Relaxed point defects in Cu6TiMoSe8 (P-42m)

Each is one defect in a periodic cell, named by the atoms that it adds and removes. Nearby atoms may have rearranged, and its site needn't be the most stable one. Unless it was free, the lattice is the bulk crystal's, which may come from another functional.

One interstitial Mo atom (Cu24Mo5Se32Ti4, charge +4), loosely relaxed in r2SCAN:
65
Lattice="-11.2106 0 0 0 -11.2106 0 -5.6053 -5.6053 11.1672" pbc="T T T"
Cu -0.055 -8.378 0.011
Cu -8.44 -5.551 0.006
Cu -11.184 -2.779 0
Ti -0.05 -11.201 0.054
Ti -5.62 -5.56 0.056
Se -1.426 -4.188 1.342
Se -4.229 -1.382 1.326
Se -1.432 -9.78 1.416
Se -4.24 -6.999 1.399
Se -7.041 -4.18 1.421
Se -9.82 -1.366 1.397
Se -7.037 -9.778 1.476
Se -9.82 -6.997 1.464
Cu -11.234 -11.184 2.807
Cu -5.633 -5.587 2.809
Cu -5.481 -11.327 2.861
Cu -11.368 -5.466 2.854
Se -12.568 -12.626 4.183
Se -6.955 -12.629 4.199
Se -9.804 -9.863 4.202
Se -4.184 -9.857 4.205
Se -12.577 -7.026 4.196
Se -6.955 -7.013 4.205
Se -9.8 -4.247 4.188
Se -4.192 -4.25 4.183
Cu -13.978 -11.254 5.585
Mo -11.192 -11.249 5.579
Cu -8.374 -11.244 5.591
Mo -5.586 -11.229 5.597
Cu -11.166 -8.439 5.589
Cu -5.573 -8.44 5.594
Cu -13.985 -5.644 5.574
Mo -11.179 -5.641 5.581
Cu -8.381 -5.649 5.588
Mo -5.571 -5.622 5.579
Cu -11.171 -2.833 5.57
Cu -5.561 -2.836 5.581
Se -12.571 -4.245 6.942
Se -9.792 -12.62 6.977
Se -4.199 -12.617 6.972
Se -6.962 -9.855 6.985
Se -12.564 -9.843 6.966
Se -9.808 -7.009 6.995
Se -4.203 -7.016 6.982
Se -6.979 -4.245 6.959
Cu -11.045 -11.098 8.312
Cu -5.729 -5.756 8.313
Cu -5.573 -11.244 8.365
Cu -11.206 -5.609 8.354
Se -15.448 -15.376 9.695
Se -12.651 -12.582 9.695
Se -9.84 -15.375 9.757
Se -7.028 -12.606 9.755
Se -15.426 -9.788 9.756
Se -9.827 -9.779 9.833
Se -12.655 -6.974 9.757
Se -7.037 -6.996 9.828
Ti -5.643 -11.176 11.109
Ti -11.226 -5.591 11.109
Cu -14.048 -16.783 11.156
Cu -8.439 -16.745 11.157
Mo -14.051 -13.976 11.155
Cu -11.243 -13.98 11.156
Cu -8.436 -11.245 11.161
Cu -11.296 -8.379 11.163

One interstitial Mo atom (Cu24Mo5Se32Ti4, charge +5, atomic moments summing to 1 μB), loosely relaxed in r2SCAN:
65
Lattice="-11.2106 0 0 0 -11.2106 0 -5.6053 -5.6053 11.1672" pbc="T T T"
Cu -0.066 -8.38 0.009
Cu -8.439 -5.539 0.004
Cu -11.18 -2.778 0.002
Ti -0.054 -11.209 0.07
Ti -5.611 -5.556 0.071
Se -1.424 -4.189 1.332
Se -4.234 -1.376 1.321
Se -1.43 -9.787 1.425
Se -9.817 -6.998 1.443
Se -4.237 -6.996 1.406
Se -7.035 -4.181 1.428
Se -9.822 -1.372 1.405
Se -7.045 -9.774 1.455
Cu -11.226 -11.183 2.816
Cu -5.637 -5.593 2.819
Cu -5.477 -11.326 2.863
Cu -11.376 -5.453 2.857
Se -12.569 -12.625 4.183
Se -6.958 -12.626 4.197
Se -9.802 -9.858 4.211
Se -4.185 -9.851 4.203
Se -12.575 -7.027 4.193
Se -6.96 -7.015 4.215
Se -9.797 -4.248 4.187
Se -4.193 -4.249 4.183
Cu -13.979 -11.253 5.581
Mo -11.193 -11.249 5.581
Cu -8.375 -11.243 5.593
Mo -5.588 -11.225 5.595
Cu -11.17 -8.439 5.593
Cu -5.575 -8.439 5.596
Cu -13.984 -5.643 5.568
Mo -11.179 -5.64 5.579
Cu -8.38 -5.645 5.594
Mo -5.569 -5.622 5.581
Cu -11.171 -2.833 5.566
Cu -5.562 -2.834 5.578
Se -12.576 -4.239 6.932
Se -9.793 -12.623 6.977
Se -4.199 -12.617 6.966
Se -6.965 -9.853 6.984
Se -12.568 -9.847 6.969
Se -9.81 -7.007 6.993
Se -4.196 -7.019 6.979
Se -6.971 -4.245 6.965
Cu -11.035 -11.09 8.31
Cu -5.733 -5.776 8.31
Cu -11.214 -5.604 8.342
Cu -5.572 -11.242 8.358
Se -15.445 -15.376 9.712
Se -9.84 -15.382 9.749
Se -12.654 -12.585 9.713
Se -7.028 -12.6 9.75
Se -12.647 -6.979 9.748
Se -15.431 -9.785 9.75
Se -9.828 -9.782 9.842
Se -7.035 -6.995 9.839
Ti -5.648 -11.169 11.095
Ti -11.22 -5.599 11.092
Cu -14.048 -16.802 11.154
Cu -8.439 -16.742 11.159
Mo -14.052 -13.977 11.154
Cu -11.229 -13.981 11.157
Cu -8.436 -11.249 11.162
Cu -11.296 -8.38 11.164

Se in place of one Cu atom (Cu23Mo4Se33Ti4, charge +1), loosely relaxed in r2SCAN:
64
Lattice="-11.2106 0 0 0 -11.2106 0 -5.6053 -5.6053 11.1672" pbc="T T T"
Cu -0.143 -8.397 0.035
Ti -0.148 -0.007 0.008
Se -8.257 -10.554 0.817
Se -4.369 -1.394 1.273
Se -1.544 -9.835 1.417
Se -9.867 -7.013 1.369
Se -4.149 -6.896 1.378
Se -7.055 -4.181 1.388
Se -1.416 -4.174 1.396
Se -10.008 -1.471 1.384
Se -6.467 -9.311 1.719
Cu -11.337 -11.233 2.789
Cu -5.466 -11.216 2.824
Cu -11.233 -5.587 2.77
Cu -5.633 -5.564 2.777
Se -9.829 -9.905 4.14
Se -12.595 -12.662 4.232
Se -6.919 -12.602 4.16
Se -12.555 -7.025 4.168
Se -6.94 -7.003 4.191
Se -9.795 -4.259 4.165
Se -4.187 -4.255 4.179
Se -4.106 -9.875 4.272
Cu -11.155 -8.46 5.545
Mo -11.185 -11.263 5.581
Cu -8.37 -11.255 5.558
Mo -5.564 -11.241 5.602
Cu -5.559 -8.44 5.59
Mo -11.166 -5.652 5.559
Cu -13.972 -5.65 5.57
Cu -8.368 -5.629 5.573
Mo -5.564 -5.629 5.582
Cu -11.156 -2.852 5.587
Cu -5.562 -2.833 5.57
Cu -13.961 -11.293 5.672
Se -9.775 -7.043 6.938
Se -9.785 -12.626 6.98
Se -4.223 -12.644 7.021
Se -12.527 -9.855 6.979
Se -6.965 -9.86 6.96
Se -4.186 -7.015 6.989
Se -12.545 -4.283 6.955
Se -6.944 -4.247 6.97
Cu -11.205 -5.735 8.337
Cu -11.17 -11.247 8.372
Cu -5.612 -11.25 8.376
Cu -5.578 -5.651 8.374
Se -12.666 -7.09 9.591
Se -9.903 -15.475 9.694
Se -7.065 -12.594 9.748
Se -15.447 -9.814 9.733
Se -9.835 -9.774 9.723
Se -7.102 -6.971 9.731
Se -15.568 -15.372 9.816
Se -12.621 -12.596 9.762
Cu -11.03 -13.894 11.011
Cu -11.327 -8.394 11.043
Ti -11.495 -16.788 11.114
Ti -5.643 -11.201 11.149
Cu -8.416 -11.119 11.11
Cu -5.689 -8.427 11.059
Cu -8.561 -5.595 11.132
Cu -14.042 -11.203 11.156
Ti -11.23 -11.158 11.157

Se in place of one Mo atom (Cu24Mo3Se33Ti4, charge -2), loosely relaxed in r2SCAN:
64
Lattice="-11.2106 0 0 0 -11.2106 0 -5.6053 -5.6053 11.1672" pbc="T T T"
Cu -8.445 -11.188 0.028
Cu -2.828 -11.175 0.025
Ti -0.029 -11.188 0.041
Cu -0.043 -8.388 0.029
Ti -0.032 -5.577 -0.001
Cu -0.026 -2.77 0.024
Se -7.025 -9.773 1.403
Se -9.831 -6.967 1.388
Se -4.235 -6.973 1.377
Se -7.031 -4.188 1.371
Se -1.439 -4.188 1.403
Se -9.849 -1.368 1.434
Se -4.251 -1.385 1.386
Se -1.413 -9.804 1.453
Cu -5.635 -11.184 2.796
Cu -11.239 -5.579 2.797
Cu -5.637 -5.577 2.772
Cu -11.226 -11.182 2.968
Se -12.754 -12.802 4.059
Se -9.61 -9.659 4.066
Se -6.983 -12.6 4.204
Se -4.183 -9.878 4.2
Se -12.546 -7.03 4.2
Se -6.959 -7.016 4.186
Se -4.198 -4.254 4.186
Se -9.823 -4.23 4.204
Cu -11.174 -13.915 5.58
Cu -13.87 -11.248 5.577
Se -11.19 -11.229 5.586
Cu -8.505 -11.249 5.583
Mo -5.585 -11.237 5.582
Cu -11.173 -8.551 5.578
Cu -5.568 -8.447 5.584
Cu -13.975 -5.643 5.584
Mo -11.187 -5.626 5.583
Cu -8.389 -5.645 5.583
Mo -5.581 -5.632 5.579
Cu -5.568 -2.824 5.583
Se -4.182 -12.594 6.968
Se -6.985 -9.875 6.955
Se -9.828 -7.027 6.971
Se -4.205 -7.006 6.987
Se -6.962 -4.251 6.966
Se -12.549 -4.225 6.954
Se -9.613 -12.812 7.116
Se -12.753 -9.668 7.085
Cu -11.189 -11.257 8.201
Cu -5.583 -11.236 8.372
Cu -11.191 -5.628 8.371
Cu -5.588 -5.624 8.394
Se -12.625 -12.594 9.721
Se -9.847 -9.807 9.713
Se -15.446 -15.393 9.789
Se -9.83 -15.403 9.772
Se -7.023 -12.595 9.774
Se -15.451 -9.779 9.77
Se -12.65 -6.973 9.77
Se -7.032 -6.98 9.786
Cu -11.246 -13.981 11.146
Cu -14.034 -11.202 11.125
Ti -11.238 -11.191 11.117
Cu -8.444 -11.169 11.14
Cu -11.232 -8.392 11.127
Ti -11.245 -16.787 11.166

Se in place of one Mo atom (Cu24Mo3Se33Ti4, charge -4), relaxed in r2SCAN:
64
Lattice="-11.2106 0 0 0 -11.2106 0 -5.6053 -5.6053 11.1672" pbc="T T T"
Ti -0.02 -11.177 0.002
Cu -5.634 -8.374 0.006
Cu -8.434 -5.563 0.01
Ti -5.621 -5.568 0.027
Cu -2.82 -5.579 0.02
Cu -5.641 -2.77 0.014
Cu -0.023 -2.765 0.003
Se -7.027 -9.785 1.391
Se -1.399 -9.792 1.4
Se -9.839 -6.98 1.378
Se -4.222 -6.985 1.416
Se -7.03 -4.173 1.433
Se -1.411 -4.186 1.415
Se -9.832 -1.352 1.376
Se -4.232 -1.364 1.39
Cu -5.637 -11.182 2.792
Cu -11.235 -5.608 2.798
Cu -5.635 -5.59 2.807
Cu -11.184 -11.152 2.858
Se -12.713 -12.739 3.962
Se -9.671 -9.72 4.117
Se -7.012 -12.564 4.21
Se -4.192 -9.833 4.159
Se -12.511 -7.068 4.225
Se -6.988 -7.044 4.204
Se -9.785 -4.246 4.166
Se -4.183 -4.235 4.191
Cu -13.97 -11.191 5.528
Cu -11.128 -2.808 5.527
Cu -8.568 -11.242 5.567
Mo -5.57 -11.226 5.564
Cu -11.173 -8.638 5.586
Cu -5.574 -8.443 5.581
Cu -8.386 -5.652 5.59
Cu -13.967 -5.644 5.563
Mo -11.177 -5.619 5.571
Mo -5.578 -5.634 5.57
Cu -5.583 -2.812 5.559
Se -11.745 -11.796 6.229
Se -7.02 -9.886 6.9
Se -9.852 -7.067 6.925
Se -12.546 -4.234 6.947
Se -4.2 -12.591 6.964
Se -4.189 -7.02 6.962
Se -6.97 -4.241 6.95
Se -9.486 -12.839 7.112
Se -12.797 -9.547 7.106
Cu -11.11 -11.185 8.434
Cu -5.603 -11.2 8.351
Cu -11.172 -5.644 8.358
Cu -5.579 -5.627 8.365
Se -15.436 -15.38 9.742
Se -9.837 -15.398 9.769
Se -12.614 -12.557 9.805
Se -7.022 -12.571 9.765
Se -15.447 -9.78 9.769
Se -9.807 -9.765 9.817
Se -12.628 -6.978 9.767
Se -7.03 -6.98 9.755
Cu -14.04 -16.782 11.148
Ti -11.235 -16.784 11.162
Cu -8.426 -16.772 11.163
Cu -5.643 -13.986 11.155
Ti -5.629 -11.177 11.164

Se in place of one Mo atom (Cu24Mo3Se33Ti4, charge -3, atomic moments summing to 0.8 μB), loosely relaxed in r2SCAN:
64
Lattice="-11.2106 0 0 0 -11.2106 0 -5.6053 -5.6053 11.1672" pbc="T T T"
Ti -0.026 -11.177 0.001
Cu -5.633 -8.371 0.008
Cu -8.43 -5.559 0.004
Ti -5.613 -5.559 0.036
Cu -2.814 -5.581 0.025
Cu -5.642 -2.766 0.014
Cu -0.029 -2.764 0.007
Se -7.037 -9.776 1.392
Se -1.403 -9.788 1.398
Se -9.829 -6.988 1.368
Se -4.219 -6.985 1.421
Se -7.033 -4.167 1.434
Se -1.405 -4.187 1.42
Se -9.834 -1.352 1.375
Se -4.232 -1.36 1.389
Cu -5.641 -11.18 2.783
Cu -11.228 -5.618 2.785
Cu -5.632 -5.583 2.803
Cu -11.159 -11.129 2.874
Se -12.631 -12.685 3.97
Se -7.008 -12.585 4.178
Se -9.725 -9.765 4.165
Se -4.221 -9.83 4.156
Se -12.535 -7.061 4.188
Se -6.966 -7.026 4.202
Se -9.776 -4.28 4.161
Se -4.189 -4.241 4.189
Cu -8.509 -11.234 5.546
Cu -2.822 -11.184 5.512
Cu -11.092 -2.875 5.535
Mo -5.617 -11.219 5.558
Cu -11.165 -8.551 5.567
Cu -5.573 -8.436 5.59
Cu -13.969 -5.656 5.556
Mo -11.171 -5.664 5.565
Cu -8.373 -5.65 5.595
Mo -5.571 -5.631 5.582
Cu -5.591 -2.813 5.55
Se -11.875 -11.926 6.332
Se -7.022 -9.859 6.921
Se -12.533 -4.267 6.935
Se -4.233 -12.575 6.953
Se -12.752 -9.58 7.039
Se -9.816 -7.056 6.955
Se -4.181 -7.021 6.971
Se -6.96 -4.241 6.96
Se -9.514 -12.791 7.073
Cu -5.607 -11.18 8.357
Cu -11.168 -5.649 8.366
Cu -5.574 -5.633 8.372
Cu -11.083 -11.181 8.452
Se -15.438 -15.38 9.744
Se -9.84 -15.39 9.765
Se -7.022 -12.566 9.762
Se -12.604 -12.546 9.805
Se -15.441 -9.769 9.769
Se -9.795 -9.757 9.825
Se -12.634 -6.98 9.766
Se -7.034 -6.98 9.757
Cu -14.04 -16.777 11.148
Ti -11.24 -16.78 11.163
Cu -8.43 -16.769 11.158
Cu -5.643 -13.984 11.15
Ti -5.624 -11.177 11.161

Cu in place of one Se atom (Cu25Mo4Se31Ti4, charge -1, atomic moments summing to 1.6 μB), relaxed in r2SCAN:
64
Lattice="-11.2106 0 0 0 -11.2106 0 -5.6053 -5.6053 11.1672" pbc="T T T"
Ti -5.645 -11.169 0.007
Cu -5.646 -8.372 0.009
Cu -8.438 -5.57 0.003
Ti -0.028 -5.57 0.002
Cu -5.638 -2.767 0.007
Cu -0.031 -2.76 0.007
Se -7.055 -9.769 1.433
Se -1.416 -9.767 1.403
Se -9.832 -6.987 1.399
Se -4.229 -6.972 1.394
Se -7.037 -4.168 1.413
Se -1.426 -4.176 1.409
Se -4.233 -1.36 1.388
Se -9.834 -1.35 1.398
Cu -11.338 -11.264 2.725
Cu -5.626 -11.177 2.788
Cu -11.231 -5.572 2.787
Cu -5.63 -5.572 2.781
Cu -9.759 -9.863 3.958
Se -12.589 -12.664 4.225
Se -6.976 -12.582 4.183
Se -4.178 -9.865 4.187
Se -12.514 -7.039 4.181
Se -6.948 -7.011 4.175
Se -9.792 -4.25 4.191
Se -4.184 -4.249 4.173
Mo -11.131 -11.201 5.523
Cu -8.372 -11.186 5.534
Cu -11.082 -8.445 5.513
Cu -13.975 -11.251 5.602
Mo -5.579 -11.224 5.582
Cu -5.552 -8.429 5.565
Cu -13.965 -5.647 5.569
Mo -11.164 -5.643 5.582
Cu -8.364 -5.643 5.578
Mo -5.565 -5.625 5.572
Cu -11.161 -2.84 5.602
Cu -5.562 -2.819 5.567
Se -12.543 -9.835 6.939
Se -6.982 -9.822 6.932
Se -9.782 -12.613 6.972
Se -4.212 -12.595 6.995
Se -9.776 -7.04 6.963
Se -4.189 -7.003 6.977
Se -12.542 -4.263 6.971
Se -6.946 -4.244 6.956
Cu -11.176 -11.23 8.376
Cu -5.599 -11.187 8.373
Cu -11.168 -5.649 8.377
Cu -5.572 -5.616 8.373
Se -15.428 -15.369 9.751
Se -9.844 -15.384 9.773
Se -12.636 -12.576 9.769
Se -7.029 -12.568 9.76
Se -15.439 -9.767 9.776
Se -9.836 -9.773 9.772
Se -12.635 -6.976 9.773
Se -7.026 -6.968 9.762
Cu -14.041 -16.771 11.155
Cu -8.434 -16.772 11.161
Ti -5.622 -16.766 11.155
Cu -5.636 -13.972 11.151
Ti -11.241 -11.172 11.163
Cu -8.437 -11.17 11.165

Cu in place of one Ti atom (Cu25Mo4Se32Ti3, charge -1, atomic moments summing to 1.6 μB), loosely relaxed in r2SCAN:
64
Lattice="-11.2106 0 0 0 -11.2106 0 -5.6053 -5.6053 11.1672" pbc="T T T"
Cu -8.496 -11.173 -0.001
Cu -2.755 -11.17 0.004
Cu -0.031 -11.184 0.016
Cu -0.041 -8.453 0.006
Cu -8.445 -5.563 0.002
Ti -5.644 -5.566 0.002
Ti -0.038 -5.573 -0.001
Cu -5.643 -2.765 0.004
Cu -0.041 -2.709 0.003
Se -7.044 -9.78 1.4
Se -9.854 -6.986 1.382
Se -4.235 -6.972 1.385
Se -7.044 -4.164 1.408
Se -1.429 -4.165 1.402
Se -9.807 -1.402 1.403
Se -4.223 -1.355 1.383
Se -1.431 -9.779 1.467
Cu -11.212 -11.219 2.715
Cu -5.632 -11.175 2.785
Cu -11.245 -5.579 2.785
Cu -5.636 -5.572 2.777
Se -12.535 -12.603 4.177
Se -6.956 -12.614 4.186
Se -9.822 -9.89 4.172
Se -4.181 -9.853 4.17
Se -12.566 -7.028 4.172
Se -6.96 -7.019 4.171
Se -9.806 -4.252 4.185
Se -4.188 -4.248 4.172
Cu -13.976 -11.25 5.587
Mo -11.183 -11.238 5.608
Cu -8.378 -11.246 5.595
Mo -5.572 -11.228 5.583
Cu -11.167 -8.444 5.585
Cu -5.554 -8.431 5.57
Cu -13.988 -5.654 5.576
Mo -11.191 -5.636 5.584
Cu -8.373 -5.648 5.579
Mo -5.581 -5.627 5.562
Cu -11.174 -2.832 5.596
Cu -5.558 -2.834 5.578
Se -9.802 -12.618 7.008
Se -4.195 -12.617 6.995
Se -12.569 -9.848 6.984
Se -6.95 -9.843 6.978
Se -9.801 -7.012 6.994
Se -4.235 -6.974 7.016
Se -12.577 -4.257 6.981
Se -6.949 -4.257 6.973
Cu -11.192 -11.229 8.399
Cu -5.585 -11.235 8.385
Cu -11.183 -5.622 8.385
Cu -5.602 -5.602 8.442
Se -15.431 -15.374 9.746
Se -7.047 -6.989 9.74
Se -9.819 -15.391 9.777
Se -12.652 -12.582 9.773
Se -7.03 -12.599 9.777
Se -15.458 -9.769 9.773
Se -9.839 -9.77 9.771
Se -12.648 -6.965 9.772
Ti -11.24 -16.778 11.166
Cu -11.247 -13.977 11.165
Cu -8.442 -11.17 11.163

Cu in place of one Mo atom (Cu25Mo3Se32Ti4, charge -5), relaxed in r2SCAN:
64
Lattice="-11.2106 0 0 0 -11.2106 0 -5.6053 -5.6053 11.1672" pbc="T T T"
Cu -8.439 -11.194 0.022
Cu -2.828 -11.166 0.012
Ti -0.024 -11.19 0.04
Cu -0.044 -8.387 0.017
Cu -0.022 -2.774 0.022
Se -7.015 -9.788 1.405
Se -1.403 -9.811 1.437
Se -9.836 -6.972 1.391
Se -4.236 -6.972 1.385
Se -7.031 -4.191 1.38
Se -1.426 -4.197 1.405
Se -9.843 -1.372 1.419
Se -4.244 -1.379 1.386
Cu -5.622 -11.189 2.811
Cu -11.235 -5.589 2.811
Cu -5.636 -5.574 2.786
Cu -11.222 -11.217 2.946
Se -12.705 -12.753 4.11
Se -9.685 -9.724 4.104
Se -7.014 -12.59 4.22
Se -4.152 -9.889 4.23
Se -12.535 -7.058 4.228
Se -6.991 -7.031 4.209
Se -9.834 -4.196 4.22
Se -4.18 -4.219 4.209
Cu -5.576 -14.016 5.593
Cu -11.174 -13.87 5.575
Cu -11.179 -11.251 5.586
Cu -13.806 -11.246 5.583
Cu -8.543 -11.24 5.57
Mo -5.597 -11.23 5.584
Cu -11.176 -8.606 5.581
Cu -5.57 -8.449 5.581
Cu -13.972 -5.64 5.581
Mo -11.193 -5.613 5.583
Cu -8.407 -5.634 5.592
Mo -5.584 -5.627 5.58
Se -4.153 -12.566 6.944
Se -7.021 -9.872 6.933
Se -9.857 -7.054 6.944
Se -12.551 -4.189 6.931
Se -12.686 -9.734 7.044
Se -4.189 -7.021 6.968
Se -6.978 -4.234 6.961
Se -9.674 -12.743 7.056
Cu -11.187 -11.253 8.218
Cu -5.586 -11.223 8.356
Cu -11.204 -5.623 8.353
Cu -5.581 -5.631 8.382
Se -12.621 -12.591 9.735
Se -9.85 -9.806 9.731
Se -15.442 -15.398 9.781
Se -9.84 -15.406 9.765
Se -7.018 -12.586 9.768
Se -15.449 -9.785 9.772
Se -12.643 -6.975 9.769
Se -7.028 -6.981 9.78
Cu -14.037 -11.212 11.136
Ti -11.239 -11.19 11.12
Cu -8.443 -11.167 11.146
Cu -11.227 -8.389 11.141
Ti -11.241 -16.791 11.163
Cu -11.249 -13.982 11.152
Ti -5.634 -11.185 11.166

Cu in place of one Mo atom (Cu25Mo3Se32Ti4, charge -3), relaxed in r2SCAN:
64
Lattice="-11.2106 0 0 0 -11.2106 0 -5.6053 -5.6053 11.1672" pbc="T T T"
Cu -8.439 -11.187 0.012
Cu -2.832 -11.17 0.016
Ti -0.028 -11.184 0.028
Cu -0.041 -8.379 0.014
Ti -0.025 -5.57 -0.001
Cu -0.028 -2.773 0.016
Se -7.032 -9.782 1.403
Se -1.405 -9.804 1.436
Se -9.836 -6.966 1.391
Se -4.238 -6.976 1.382
Se -7.03 -4.189 1.384
Se -1.434 -4.178 1.41
Se -9.836 -1.375 1.411
Se -4.244 -1.378 1.394
Cu -5.639 -11.185 2.793
Cu -11.241 -5.576 2.795
Cu -5.636 -5.578 2.784
Cu -11.198 -11.214 2.9
Se -12.631 -12.663 4.206
Se -6.991 -12.606 4.21
Se -4.192 -9.869 4.203
Se -9.725 -9.76 4.174
Se -12.552 -7.033 4.205
Se -6.976 -7.03 4.203
Se -9.817 -4.23 4.211
Se -4.186 -4.238 4.202
Cu -11.177 -13.99 5.573
Cu -13.967 -11.249 5.58
Cu -11.15 -11.242 5.574
Cu -8.452 -11.25 5.573
Mo -5.597 -11.235 5.583
Cu -11.177 -8.485 5.582
Cu -5.571 -8.447 5.59
Cu -13.974 -5.642 5.587
Mo -11.19 -5.628 5.584
Cu -8.388 -5.643 5.593
Mo -5.578 -5.635 5.582
Cu -5.575 -2.825 5.591
Se -7.001 -9.875 6.945
Se -12.622 -9.818 6.925
Se -12.549 -4.223 6.95
Se -9.725 -12.711 7.001
Se -4.195 -12.595 6.974
Se -9.83 -7.033 6.971
Se -4.193 -7.019 6.981
Se -6.968 -4.249 6.968
Cu -11.175 -11.244 8.25
Cu -5.586 -11.214 8.375
Cu -11.197 -5.633 8.375
Cu -5.581 -5.634 8.385
Se -12.626 -12.585 9.732
Se -9.845 -9.798 9.733
Se -15.446 -15.39 9.775
Se -9.841 -15.403 9.767
Se -7.023 -12.579 9.77
Se -15.437 -9.77 9.766
Se -12.652 -6.987 9.764
Se -7.036 -6.978 9.779
Cu -14.038 -11.196 11.137
Ti -11.238 -11.19 11.125
Cu -11.234 -8.385 11.145
Ti -11.244 -16.795 11.164
Cu -11.253 -13.987 11.153
Cu -8.439 -11.167 11.154

Cu in place of one Mo atom (Cu25Mo3Se32Ti4, charge -2, atomic moments summing to 0.8 μB), relaxed in r2SCAN:
64
Lattice="-11.2106 0 0 0 -11.2106 0 -5.6053 -5.6053 11.1672" pbc="T T T"
Cu -8.44 -11.179 0.005
Cu -2.836 -11.171 0.008
Ti -0.032 -11.183 0.009
Cu -0.04 -8.378 0.009
Cu -0.037 -2.774 0.006
Se -7.04 -9.78 1.407
Se -1.409 -9.803 1.423
Se -9.837 -6.972 1.392
Se -4.238 -6.978 1.385
Se -7.036 -4.184 1.39
Se -1.436 -4.174 1.409
Se -9.836 -1.379 1.391
Se -4.241 -1.378 1.392
Cu -5.638 -11.184 2.789
Cu -11.242 -5.575 2.79
Cu -5.638 -5.576 2.783
Cu -11.196 -11.218 2.859
Se -12.592 -12.625 4.195
Se -6.984 -12.609 4.203
Se -4.192 -9.872 4.2
Se -9.785 -9.815 4.185
Se -12.553 -7.026 4.2
Se -6.965 -7.021 4.195
Se -9.819 -4.23 4.207
Se -4.194 -4.25 4.195
Cu -11.181 -13.985 5.573
Cu -11.127 -11.27 5.638
Cu -13.959 -11.249 5.582
Cu -8.443 -11.245 5.567
Mo -5.596 -11.236 5.583
Cu -11.175 -8.471 5.583
Cu -5.57 -8.447 5.586
Cu -13.977 -5.645 5.586
Mo -11.19 -5.622 5.584
Cu -8.387 -5.644 5.589
Mo -5.578 -5.637 5.585
Cu -5.571 -2.828 5.588
Se -6.997 -9.87 6.95
Se -12.596 -9.83 6.94
Se -9.715 -12.708 7.023
Se -4.192 -12.594 6.974
Se -9.829 -7.025 6.975
Se -4.196 -7.018 6.984
Se -6.963 -4.253 6.968
Se -12.555 -4.221 6.952
Cu -11.161 -11.25 8.288
Cu -5.587 -11.218 8.376
Cu -11.204 -5.631 8.376
Cu -5.581 -5.635 8.383
Se -12.628 -12.583 9.738
Se -9.842 -9.79 9.745
Se -15.446 -15.385 9.766
Se -9.847 -15.399 9.766
Se -7.028 -12.579 9.768
Se -15.439 -9.771 9.762
Se -12.656 -6.988 9.762
Se -7.044 -6.98 9.768
Cu -14.042 -11.19 11.142
Ti -11.239 -11.186 11.137
Cu -11.242 -8.381 11.15
Ti -11.247 -16.795 11.165
Cu -11.254 -13.987 11.155
Cu -8.439 -11.169 11.156
Ti -5.633 -11.178 11.166

Ti in place of one Se atom (Cu24Mo4Se31Ti5, charge +2, atomic moments summing to 1.7 μB), loosely relaxed in r2SCAN:
64
Lattice="-11.2106 0 0 0 -11.2106 0 -5.6053 -5.6053 11.1672" pbc="T T T"
Ti -5.587 -11.201 0.008
Ti -5.627 -5.576 0.046
Ti -0.036 -5.554 0.016
Ti -0.069 -0.012 0.01
Cu -2.814 -11.185 0.082
Cu -2.834 -5.569 0.09
Cu -11.228 -2.773 0.094
Cu -5.609 -2.795 0.084
Se -7.044 -9.763 1.421
Se -9.797 -7.01 1.404
Se -4.233 -7.001 1.438
Se -1.299 -9.745 1.519
Ti -9.657 -9.622 1.472
Se -7.041 -4.178 1.457
Se -1.39 -4.194 1.481
Se -4.229 -1.355 1.454
Se -9.782 -1.236 1.51
Cu -5.647 -11.209 2.834
Cu -11.22 -5.612 2.839
Cu -5.597 -5.555 2.826
Cu -11.143 -11.096 3.024
Se -12.6 -12.652 4.182
Se -7.017 -12.587 4.236
Se -4.227 -9.837 4.204
Se -12.527 -7.062 4.234
Se -6.926 -6.982 4.211
Se -9.777 -4.267 4.212
Se -4.179 -4.225 4.237
Cu -5.581 -14.011 5.618
Cu -2.818 -11.252 5.571
Cu -8.44 -11.179 5.571
Mo -5.625 -11.193 5.607
Cu -11.124 -8.487 5.59
Cu -5.574 -8.409 5.614
Cu -13.962 -5.652 5.608
Mo -11.143 -5.666 5.604
Cu -8.357 -5.651 5.612
Mo -5.56 -5.607 5.622
Cu -11.178 -2.859 5.577
Mo -11.262 -11.304 5.675
Se -9.796 -12.601 6.984
Se -4.243 -12.553 7.016
Se -12.571 -9.849 6.967
Se -7.04 -9.8 6.951
Se -9.763 -7.078 6.979
Se -4.193 -7.003 7.025
Se -12.516 -4.279 6.988
Se -6.964 -4.238 7.005
Cu -5.627 -11.149 8.389
Cu -5.626 -5.659 8.405
Cu -11.112 -5.638 8.386
Cu -11.151 -11.188 8.452
Se -15.422 -15.367 9.838
Se -9.787 -15.4 9.822
Se -12.629 -12.565 9.778
Se -7.074 -12.517 9.774
Se -9.805 -9.771 9.84
Se -15.453 -9.749 9.815
Se -12.546 -7.029 9.766
Se -7.043 -7.013 9.837
Cu -11.23 -13.967 11.144
Cu -5.735 -13.931 11.092
Cu -13.977 -5.673 11.073
Cu -14.026 -11.159 11.158
